Relaxed crystal structures

VWCr2 (Cmmm), relaxed in r2SCAN:
{"group": "Cmmm", "cell": {"a": 3.002, "b": 4.326, "c": 8.385}, "sites": [["V", "2a", 0, 0, 0], ["W", "2d", 0, 0, 0.5], ["Cr", "4l", 0, 0.5, 0.2425]]}

VWCr2 (Fm-3m), relaxed in r2SCAN:
{"group": "Fm-3m", "cell": {"a": 5.951}, "sites": [["V", "4a", 0, 0, 0], ["W", "4b", 0.5, 0.5, 0.5], ["Cr", "8c", 0.25, 0.25, 0.25]]}

VWCr2 (F-43m), relaxed in r2SCAN:
{"group": "F-43m", "cell": {"a": 5.984}, "sites": [["Cr", "4a", 0, 0, 0], ["Cr", "4c", 0.25, 0.25, 0.25], ["V", "4b", 0.5, 0.5, 0.5], ["W", "4d", 0.75, 0.75, 0.75]]}

VWCr2 (P4/nmm), relaxed in r2SCAN:
{"group": "P4/nmm", "origin": 2, "cell": {"a": 3.023, "c": 24.275}, "sites": [["Cr", "2c", 0.25, 0.25, 0.0305], ["Cr", "2c", 0.25, 0.25, 0.9086], ["Cr", "2c", 0.25, 0.25, 0.1523], ["Cr", "2c", 0.25, 0.25, 0.7873], ["V", "2c", 0.25, 0.25, 0.2741], ["W", "2c", 0.25, 0.25, 0.662], ["V", "2c", 0.25, 0.25, 0.4021], ["W", "2c", 0.25, 0.25, 0.5336]]}

VWCr2 (Pmma), relaxed in r2SCAN:
{"group": "Pmma", "cell": {"a": 4.279, "b": 4.286, "c": 60.808}, "sites": [["V", "2e", 0.25, 0, 0.0128], ["W", "2f", 0.75, 0.5, 0.0128], ["V", "2f", 0.25, 0.5, 0.0386], ["W", "2e", 0.75, 0, 0.0385], ["V", "2f", 0.75, 0.5, 0.0642], ["W", "2e", 0.25, 0, 0.0642], ["V", "2e", 0.75, 0, 0.09], ["W", "2f", 0.25, 0.5, 0.0899], ["V", "2e", 0.25, 0, 0.1156], ["W", "2f", 0.75, 0.5, 0.1156], ["V", "2f", 0.25, 0.5, 0.1413], ["W", "2e", 0.75, 0, 0.1414], ["V", "2f", 0.75, 0.5, 0.167], ["W", "2e", 0.25, 0, 0.167], ["V", "2e", 0.75, 0, 0.1929], ["W", "2f", 0.25, 0.5, 0.1927], ["V", "2e", 0.25, 0, 0.2186], ["W", "2f", 0.75, 0.5, 0.2184], ["V", "2f", 0.25, 0.5, 0.2444], ["W", "2e", 0.75, 0, 0.2439], ["Cr", "2e", 0.25, 0, 0.2689], ["Cr", "2f", 0.75, 0.5, 0.2692], ["Cr", "2e", 0.75, 0, 0.2933], ["Cr", "2f", 0.25, 0.5, 0.2932], ["Cr", "2e", 0.25, 0, 0.3175], ["Cr", "2f", 0.75, 0.5, 0.3175], ["Cr", "2e", 0.75, 0, 0.3418], ["Cr", "2f", 0.25, 0.5, 0.3418], ["Cr", "2e", 0.25, 0, 0.3661], ["Cr", "2f", 0.75, 0.5, 0.3661], ["Cr", "2e", 0.75, 0, 0.3905], ["Cr", "2f", 0.25, 0.5, 0.3905], ["Cr", "2e", 0.25, 0, 0.4148], ["Cr", "2f", 0.75, 0.5, 0.4148], ["Cr", "2e", 0.75, 0, 0.4391], ["Cr", "2f", 0.25, 0.5, 0.4391], ["Cr", "2e", 0.25, 0, 0.4635], ["Cr", "2f", 0.75, 0.5, 0.4635], ["Cr", "2e", 0.75, 0, 0.4878], ["Cr", "2f", 0.25, 0.5, 0.4878]]}

VWCr2 (P-3m1), relaxed in r2SCAN:
{"group": "P-3m1", "cell": {"a": 4.262, "c": 42.428}, "sites": [["V", "2d", "1/3", "2/3", 0.0106], ["W", "2c", 0, 0, 0.0322], ["W", "2d", "2/3", "1/3", 0.0542], ["V", "2d", "1/3", "2/3", 0.0758], ["V", "2c", 0, 0, 0.0969], ["W", "2d", "2/3", "1/3", 0.1185], ["W", "2d", "1/3", "2/3", 0.1406], ["V", "2c", 0, 0, 0.1624], ["V", "2d", "2/3", "1/3", 0.1837], ["W", "2d", "1/3", "2/3", 0.205], ["W", "2c", 0, 0, 0.227], ["V", "2d", "2/3", "1/3", 0.2485], ["Cr", "2d", "1/3", "2/3", 0.2698], ["Cr", "2c", 0, 0, 0.29], ["Cr", "2d", "2/3", "1/3", 0.3097], ["Cr", "2d", "1/3", "2/3", 0.3297], ["Cr", "2c", 0, 0, 0.3497], ["Cr", "2d", "2/3", "1/3", 0.3697], ["Cr", "2d", "1/3", "2/3", 0.3897], ["Cr", "2c", 0, 0, 0.4098], ["Cr", "2d", "2/3", "1/3", 0.4298], ["Cr", "2d", "1/3", "2/3", 0.4499], ["Cr", "2c", 0, 0, 0.4699], ["Cr", "2d", "2/3", "1/3", 0.49]]}

VWCr2 (P-3m1), relaxed in r2SCAN:
{"group": "P-3m1", "cell": {"a": 4.266, "c": 63.574}, "sites": [["W", "2d", "1/3", "2/3", 0.0073], ["V", "2c", 0, 0, 0.0217], ["V", "2d", "2/3", "1/3", 0.0359], ["W", "2d", "1/3", "2/3", 0.0503], ["W", "2c", 0, 0, 0.0649], ["V", "2d", "2/3", "1/3", 0.0793], ["V", "2d", "1/3", "2/3", 0.0934], ["W", "2c", 0, 0, 0.1078], ["W", "2d", "2/3", "1/3", 0.1225], ["V", "2d", "1/3", "2/3", 0.1369], ["V", "2c", 0, 0, 0.1509], ["W", "2d", "2/3", "1/3", 0.1653], ["W", "2d", "1/3", "2/3", 0.18], ["V", "2c", 0, 0, 0.1945], ["V", "2d", "2/3", "1/3", 0.2087], ["W", "2d", "1/3", "2/3", 0.2229], ["W", "2c", 0, 0, 0.2376], ["V", "2d", "2/3", "1/3", 0.2519], ["Cr", "2d", "1/3", "2/3", 0.2661], ["Cr", "2c", 0, 0, 0.2796], ["Cr", "2d", "2/3", "1/3", 0.2927], ["Cr", "2d", "1/3", "2/3", 0.306], ["Cr", "2c", 0, 0, 0.3194], ["Cr", "2d", "2/3", "1/3", 0.3327], ["Cr", "2d", "1/3", "2/3", 0.3461], ["Cr", "2c", 0, 0, 0.3595], ["Cr", "2d", "2/3", "1/3", 0.3729], ["Cr", "2d", "1/3", "2/3", 0.3862], ["Cr", "2c", 0, 0, 0.3996], ["Cr", "2d", "2/3", "1/3", 0.413], ["Cr", "2d", "1/3", "2/3", 0.4264], ["Cr", "2c", 0, 0, 0.4398], ["Cr", "2d", "2/3", "1/3", 0.4531], ["Cr", "2d", "1/3", "2/3", 0.4665], ["Cr", "2c", 0, 0, 0.4799], ["Cr", "2d", "2/3", "1/3", 0.4933]]}

VWCr2 (Pmma), relaxed in r2SCAN:
{"group": "Pmma", "cell": {"a": 4.281, "b": 4.286, "c": 36.456}, "sites": [["V", "2e", 0.25, 0, 0.0214], ["W", "2f", 0.75, 0.5, 0.0215], ["V", "2f", 0.25, 0.5, 0.0643], ["W", "2e", 0.75, 0, 0.0643], ["V", "2f", 0.75, 0.5, 0.1073], ["W", "2e", 0.25, 0, 0.1069], ["V", "2e", 0.75, 0, 0.1504], ["W", "2f", 0.25, 0.5, 0.1499], ["W", "2e", 0.25, 0, 0.194], ["W", "2f", 0.75, 0.5, 0.1937], ["V", "2f", 0.25, 0.5, 0.2365], ["V", "2e", 0.75, 0, 0.2361], ["Cr", "2e", 0.25, 0, 0.2772], ["Cr", "2f", 0.75, 0.5, 0.2772], ["Cr", "2e", 0.75, 0, 0.3174], ["Cr", "2f", 0.25, 0.5, 0.3174], ["Cr", "2e", 0.25, 0, 0.358], ["Cr", "2f", 0.75, 0.5, 0.3579], ["Cr", "2e", 0.75, 0, 0.3985], ["Cr", "2f", 0.25, 0.5, 0.3985], ["Cr", "2e", 0.25, 0, 0.4391], ["Cr", "2f", 0.75, 0.5, 0.4391], ["Cr", "2e", 0.75, 0, 0.4797], ["Cr", "2f", 0.25, 0.5, 0.4797]]}

VWCr2 (Cmme), relaxed in r2SCAN:
{"group": "Cmme", "cell": {"a": 3.037, "b": 4.323, "c": 68.324}, "sites": [["W", "4g", 0, 0.25, 0.0169], ["V", "4g", 0, 0.75, 0.049], ["W", "4g", 0, 0.25, 0.081], ["V", "4g", 0, 0.75, 0.113], ["W", "4g", 0, 0.25, 0.145], ["V", "4g", 0, 0.75, 0.1771], ["W", "4g", 0, 0.25, 0.2092], ["V", "4g", 0, 0.75, 0.2414], ["Cr", "4g", 0, 0.25, 0.2722], ["Cr", "4g", 0, 0.75, 0.3023], ["Cr", "4g", 0, 0.25, 0.3327], ["Cr", "4g", 0, 0.75, 0.3631], ["Cr", "4g", 0, 0.25, 0.3935], ["Cr", "4g", 0, 0.75, 0.4239], ["Cr", "4g", 0, 0.25, 0.4543], ["Cr", "4g", 0, 0.75, 0.4848]]}
